Relaxed point defects in BeO (P63mc)

Each is one defect in a periodic cell, named by the atoms that it adds and removes. Nearby atoms may have rearranged, and its site needn't be the most stable one. Unless it was free, the lattice is the bulk crystal's, which may come from another functional.

One interstitial Be atom (Be53O52, charge +2), loosely relaxed in r2SCAN:
105
Lattice="6.7263 6.9901 0 -2.6905 9.3202 0 4.0358 2.33 8.7397" pbc="T T T"
Be 1.361 3.902 0.005
Be 0.008 6.192 0.003
Be 2.667 6.217 0.005
Be 1.373 8.546 0.005
Be 4.02 8.56 0.016
Be 0.021 10.878 0.017
Be 2.691 10.873 0.007
Be 5.365 10.896 0.004
Be 1.334 13.179 0.006
Be 4.03 13.181 0.017
Be 6.731 6.991 1.041
O 5.451 6.256 1.626
O 6.732 8.465 1.628
O -1.414 8.581 1.629
O 1.345 3.876 1.656
O 4.046 3.898 1.659
O -0.007 6.219 1.655
O 2.699 6.217 1.656
O 1.328 8.545 1.657
O 4.017 8.554 1.668
O 0.019 10.886 1.671
O 2.691 10.874 1.662
O 5.389 10.859 1.657
O 4.037 13.182 1.669
Be 2.703 3.128 2.204
Be 1.344 5.438 2.199
Be 3.999 5.421 2.203
Be 0.033 7.743 2.204
Be 2.666 7.768 2.204
Be 1.368 10.097 2.205
Be 4.026 10.115 2.206
Be 6.731 10.139 2.202
Be 2.682 12.408 2.205
Be 5.393 12.407 2.206
Be 5.261 7.837 2.3
Be -1.224 10.169 2.306
Be 4.036 14.616 2.303
O 2.699 3.112 3.849
O 1.345 5.436 3.839
O 4.046 5.445 3.831
O -0.011 7.771 3.83
O 2.681 7.77 3.843
O 4.036 10.097 3.85
O 6.732 10.085 3.827
O 5.383 12.419 3.846
O 5.372 7.772 3.861
O 8.082 7.772 3.869
O 1.346 10.099 3.852
O 2.69 12.424 3.853
O 4.036 14.743 3.865
Be 1.349 3.888 4.377
Be 4.042 3.889 4.376
Be 2.681 6.221 4.376
Be 5.377 6.213 4.399
Be 1.34 8.545 4.381
Be 4.011 8.552 4.4
Be 6.722 8.555 4.399
Be 0.021 10.887 4.399
Be 2.693 10.871 4.379
Be 5.385 10.87 4.38
Be 4.04 13.175 4.403
Be 6.726 13.198 4.382
Be 5.388 15.522 4.401
O 4.038 3.893 6.041
O 2.686 6.222 6.02
O 5.386 6.217 6.026
O 1.337 8.548 6.033
O 4.032 8.539 6.029
O 6.722 8.547 6.026
O 9.416 8.546 6.049
O 2.694 10.871 6.045
O 5.394 10.872 6.024
O 8.078 10.874 6.03
O 4.034 13.194 6.041
O 6.726 13.205 6.029
O 5.377 15.524 6.028
Be 2.687 3.116 6.523
Be 4.032 5.472 6.527
Be 8.045 7.75 6.53
Be 1.347 10.09 6.525
Be 4.067 10.083 6.526
Be 2.694 12.427 6.525
Be 2.683 7.771 6.56
Be 5.379 7.769 6.562
Be 6.734 10.1 6.562
Be 5.39 12.423 6.564
Be 8.07 12.433 6.558
Be 4.033 14.749 6.566
Be 6.724 14.751 6.566
O 6.717 5.421 8.22
O 4.035 5.487 8.189
O 8.031 7.741 8.191
O 2.682 7.781 8.218
O 5.381 7.767 8.214
O 4.081 10.074 8.189
O 6.745 10.095 8.219
O 9.447 10.084 8.236
O 2.659 12.407 8.24
O 5.378 12.422 8.221
O 8.078 12.425 8.217
O 6.724 14.762 8.221
O 8.071 17.119 8.238
Be 4.036 4.009 8.582
Be 9.31 8.484 8.581
Be 2.799 10.808 8.582

One interstitial Be atom (Be53O52, charge +1, atomic moments summing to 0.7 μB), loosely relaxed in r2SCAN:
105
Lattice="6.7263 6.9901 0 -2.6905 9.3202 0 4.0358 2.33 8.7397" pbc="T T T"
Be 1.348 3.878 0.001
Be -0.007 6.213 0
Be 2.694 6.22 0
Be 1.325 8.547 0
Be 1.362 13.221 -0.001
Be 6.723 6.991 1.263
O 1.345 3.875 1.657
O 4.051 3.902 1.658
O -0.009 6.218 1.655
O 2.698 6.219 1.656
O 5.428 6.243 1.741
O 1.323 8.546 1.658
O 6.727 8.489 1.739
O -1.394 8.571 1.735
O 4.014 8.552 1.662
O 0.02 10.889 1.661
O 2.691 10.874 1.656
O 5.389 10.852 1.656
O 4.041 13.181 1.662
Be 2.706 3.132 2.192
Be 1.345 5.439 2.187
Be 4.016 5.435 2.202
Be 0.013 7.75 2.203
Be 2.664 7.768 2.194
Be 1.365 10.096 2.193
Be 4.026 10.112 2.193
Be 6.73 10.117 2.204
Be 2.684 12.41 2.193
Be 5.396 12.399 2.193
Be 5.239 7.848 2.342
Be -1.205 10.179 2.334
Be 4.036 14.596 2.337
O 2.695 3.112 3.839
O 1.345 5.442 3.83
O 4.041 5.447 3.838
O -0.008 7.764 3.837
O 2.689 7.766 3.839
O 1.346 10.097 3.839
O 4.038 10.091 3.838
O 6.725 10.091 3.839
O 2.694 12.427 3.84
O 5.385 12.417 3.838
O 5.362 7.778 3.902
O 8.086 7.777 3.893
O 4.038 14.739 3.895
Be 1.338 3.894 4.365
Be 4.039 3.894 4.365
Be 2.686 6.213 4.379
Be 5.37 6.209 4.419
Be 1.342 8.532 4.368
Be 4.007 8.556 4.42
Be 6.724 8.56 4.419
Be 0.022 10.888 4.398
Be 2.698 10.87 4.363
Be 5.381 10.869 4.382
Be 4.049 13.176 4.402
Be 6.728 13.198 4.378
Be 5.395 15.527 4.416
O 4.039 3.887 6.003
O 2.693 6.209 6.024
O 5.384 6.215 6.046
O 1.347 8.52 5.999
O 4.025 8.545 6.046
O 6.726 8.548 6.046
O 9.425 8.551 6.017
O 2.691 10.872 6.002
O 5.376 10.873 6.026
O 8.052 10.885 5.996
O 4.057 13.207 6.015
O 6.726 13.202 6.022
O 5.387 15.539 6.041
Be 2.667 3.13 6.496
Be 1.35 10.065 6.497
Be 2.714 12.438 6.498
Be 4.036 5.439 6.551
Be 2.687 7.755 6.565
Be 5.378 7.77 6.578
Be 8.075 7.772 6.558
Be 4.035 10.099 6.553
Be 6.719 10.105 6.563
Be 5.389 12.425 6.561
Be 8.068 12.43 6.551
Be 6.73 14.749 6.559
Be 4.045 14.759 6.57
O 9.339 10.146 8.114
O 2.765 12.469 8.117
O 8.075 16.996 8.116
O 4.04 5.41 8.21
O 6.744 5.453 8.219
O 2.696 7.742 8.216
O 5.381 7.767 8.223
O 8.094 7.787 8.212
O 4.011 10.105 8.211
O 6.704 10.104 8.215
O 5.391 12.428 8.212
O 8.066 12.433 8.207
O 6.725 14.746 8.211
Be 4.036 3.831 8.579
Be 9.466 8.575 8.574
Be 2.644 10.898 8.582
Be 8.038 10.891 8.721
Be 4.065 13.223 8.721
Be 6.728 13.202 8.738
Be 9.422 13.183 8.738
Be 8.075 15.496 8.722
